Relaxed structures: Fm-3m Au(111) on P2/c MgWO4(010)

10 cells of Au(111) on 3 of MgWO4(010), with [1-21] along [001]; the film is strained by −2.5% and −4.0% in the plane and +4.3% along its normal. The learned potential PET-MAD placed the film on the substrate, for up to three pairs of terminations. DFT then relaxed up to 6 Å on each side of the interface, with the rest of the substrate held and the rest of the film rigid, and the same atoms of each slab alone.

The interface (Au50Mg24O96W24), relaxed in r2SCAN+rVV10:
194
Lattice="0.0375 4.9075 0 -13.974 0 0 0 0 48" pbc="T T F"
O -12.739 4.578 6.949
O -8.081 4.578 6.949
O -3.423 4.578 6.949
O -10.507 2.796 6.953
O -5.849 2.796 6.953
O -1.191 2.796 6.953
Mg -9.313 1.234 7.498
Mg -4.655 1.234 7.498
Mg 0.003 1.234 7.498
W -11.625 3.686 8.011
W -6.967 3.686 8.011
W -2.309 3.686 8.011
O -10.621 0.274 8.531
O -5.963 0.274 8.531
O -1.305 0.274 8.531
O -12.662 2.193 8.533
O -8.004 2.193 8.533
O -3.346 2.193 8.533
O -10.602 2.739 9.715
O -5.944 2.739 9.715
O -1.286 2.739 9.715
O -12.637 4.63 9.712
O -7.979 4.63 9.712
O -3.321 4.63 9.712
W -11.635 1.23 10.182
W -6.977 1.23 10.182
W -2.319 1.23 10.182
Mg -9.288 3.682 10.975
Mg -4.63 3.682 10.975
Mg 0.028 3.682 10.975
O -10.448 0.475 11.285
O -5.79 0.475 11.285
O -1.132 0.475 11.285
O -12.828 1.978 11.283
O -8.17 1.978 11.283
O -3.512 1.978 11.283
O -10.42 2.936 12.644
O -5.762 2.936 12.644
O -1.104 2.936 12.644
O -12.813 4.426 12.644
O -8.155 4.426 12.644
O -3.497 4.426 12.644
Mg -9.307 1.227 12.921
Mg -4.649 1.227 12.921
Mg 0.009 1.227 12.921
W -11.617 3.681 13.753
W -6.959 3.681 13.753
W -2.301 3.681 13.753
O -10.629 0.318 14.18
O -5.971 0.318 14.18
O -1.313 0.318 14.18
O -12.642 2.136 14.18
O -7.984 2.136 14.18
O -3.326 2.136 14.18
O -10.61 2.771 15.391
O -5.952 2.771 15.391
O -1.294 2.771 15.391
O -12.624 4.59 15.391
O -7.966 4.59 15.391
O -3.308 4.59 15.391
W -11.636 1.227 15.818
W -6.978 1.227 15.818
W -2.32 1.227 15.818
Mg -9.288 3.681 16.65
Mg -4.63 3.681 16.65
Mg 0.028 3.681 16.65
O -10.439 0.482 16.927
O -5.781 0.482 16.927
O -1.123 0.482 16.927
O -12.832 1.972 16.927
O -8.174 1.972 16.927
O -3.516 1.972 16.927
O -10.42 2.936 18.295
O -5.762 2.936 18.295
O -1.104 2.936 18.295
O -12.813 4.426 18.295
O -8.155 4.426 18.295
O -3.497 4.426 18.295
Mg -9.307 1.227 18.572
Mg -4.649 1.227 18.572
Mg 0.009 1.227 18.572
W -11.617 3.681 19.404
W -6.959 3.681 19.404
W -2.301 3.681 19.404
O -10.629 0.318 19.831
O -5.971 0.318 19.831
O -1.313 0.318 19.831
O -12.642 2.136 19.831
O -7.984 2.136 19.831
O -3.326 2.136 19.831
O -10.61 2.771 21.042
O -5.952 2.771 21.042
O -1.294 2.771 21.042
O -12.624 4.59 21.042
O -7.966 4.59 21.042
O -3.308 4.59 21.042
W -11.636 1.227 21.469
W -6.978 1.227 21.469
W -2.32 1.227 21.469
Mg -9.288 3.681 22.301
Mg -4.63 3.681 22.301
Mg 0.028 3.681 22.301
O -10.439 0.482 22.579
O -5.781 0.482 22.579
O -1.123 0.482 22.579
O -12.832 1.972 22.579
O -8.174 1.972 22.579
O -3.516 1.972 22.579
O -10.427 2.936 23.962
O -5.769 2.934 23.955
O -1.107 2.938 23.957
O -12.804 4.426 23.963
O -8.15 4.423 23.959
O -3.489 4.427 23.955
Mg -13.962 1.229 24.245
Mg -9.307 1.225 24.246
Mg -4.648 1.226 24.245
W -11.615 3.68 25.07
W -6.96 3.675 25.063
W -2.298 3.685 25.062
O -10.626 0.302 25.515
O -5.969 0.297 25.506
O -1.31 0.307 25.505
O -7.982 2.145 25.506
O -12.639 2.15 25.512
O -3.324 2.155 25.502
O -10.589 2.744 26.721
O -5.931 2.738 26.707
O -1.273 2.749 26.711
O -12.641 4.616 26.723
O -7.98 4.609 26.718
O -3.324 4.621 26.707
W -11.635 1.227 27.186
W -6.971 1.22 27.179
W -2.319 1.232 27.176
Mg -9.284 3.679 27.848
Mg -4.629 3.68 27.82
Mg 0.023 3.682 27.848
O -10.507 0.38 28.279
O -5.838 0.373 28.264
O -1.195 0.384 28.266
O -12.762 2.079 28.269
O -8.098 2.069 28.262
O -3.451 2.084 28.254
Au -13.316 0.842 30.981
Au -7.727 0.843 31.011
Au -10.517 0.865 30.985
Au -4.928 0.857 30.97
Au -2.133 0.853 31.022
Au -11.898 3.313 30.96
Au -9.106 3.315 30.979
Au -6.305 3.299 30.968
Au -3.515 3.321 30.961
Au -0.716 3.298 30.973
Au -11.918 0.011 33.479
Au -9.124 0.012 33.494
Au -6.328 0.013 33.488
Au -3.536 0.011 33.484
Au -0.736 0.013 33.497
Au -13.296 2.464 33.484
Au -10.504 2.461 33.475
Au -7.706 2.467 33.487
Au -4.913 2.463 33.477
Au -2.117 2.467 33.483
Au -11.909 1.619 35.929
Au -9.114 1.619 35.929
Au -6.319 1.619 35.929
Au -3.525 1.619 35.929
Au -0.73 1.619 35.929
Au -13.288 4.073 35.929
Au -10.493 4.073 35.929
Au -7.698 4.073 35.929
Au -4.903 4.073 35.929
Au -2.108 4.073 35.929
Au -13.312 0.795 38.414
Au -10.518 0.795 38.414
Au -7.723 0.795 38.414
Au -4.928 0.795 38.414
Au -2.133 0.795 38.414
Au -11.896 3.249 38.414
Au -9.102 3.249 38.414
Au -6.307 3.249 38.414
Au -3.512 3.249 38.414
Au -0.717 3.249 38.414
Au -13.298 2.431 40.962
Au -10.503 2.431 40.962
Au -7.708 2.431 40.962
Au -4.913 2.431 40.962
Au -2.119 2.431 40.962
Au -11.882 4.884 40.962
Au -9.087 4.884 40.962
Au -6.292 4.884 40.962
Au -3.497 4.884 40.962
Au -0.702 4.884 40.962

The strained slab of Fm-3m Au(111) alone (Au50), relaxed in r2SCAN+rVV10:
50
Lattice="0.0375 4.9075 0 -13.974 0 0 0 0 24" pbc="T T F"
Au -13.31 0.862 7.056
Au -10.516 0.862 7.054
Au -7.721 0.862 7.055
Au -4.926 0.862 7.055
Au -2.131 0.862 7.055
Au -11.894 3.315 7.055
Au -9.1 3.315 7.054
Au -6.305 3.315 7.055
Au -3.51 3.315 7.055
Au -0.715 3.315 7.056
Au -11.912 0.027 9.566
Au -9.118 0.027 9.566
Au -6.323 0.027 9.566
Au -3.528 0.027 9.566
Au -0.734 0.027 9.566
Au -13.291 2.481 9.566
Au -10.496 2.481 9.566
Au -7.702 2.481 9.566
Au -4.907 2.481 9.566
Au -2.112 2.481 9.566
Au -11.9 1.647 12.007
Au -9.106 1.647 12.007
Au -6.311 1.647 12.007
Au -3.516 1.647 12.007
Au -0.721 1.647 12.007
Au -13.279 4.101 12.007
Au -10.484 4.101 12.007
Au -7.689 4.101 12.007
Au -4.895 4.101 12.007
Au -2.1 4.101 12.007
Au -13.304 0.823 14.492
Au -10.509 0.823 14.492
Au -7.714 0.823 14.492
Au -4.92 0.823 14.492
Au -2.125 0.823 14.492
Au -11.888 3.277 14.492
Au -9.093 3.277 14.492
Au -6.298 3.277 14.492
Au -3.504 3.277 14.492
Au -0.709 3.277 14.492
Au -11.911 0.005 17.04
Au -9.116 0.005 17.04
Au -6.321 0.005 17.04
Au -3.526 0.005 17.04
Au -0.732 0.005 17.04
Au -13.289 2.459 17.04
Au -10.495 2.459 17.04
Au -7.7 2.459 17.04
Au -4.905 2.459 17.04
Au -2.11 2.459 17.04
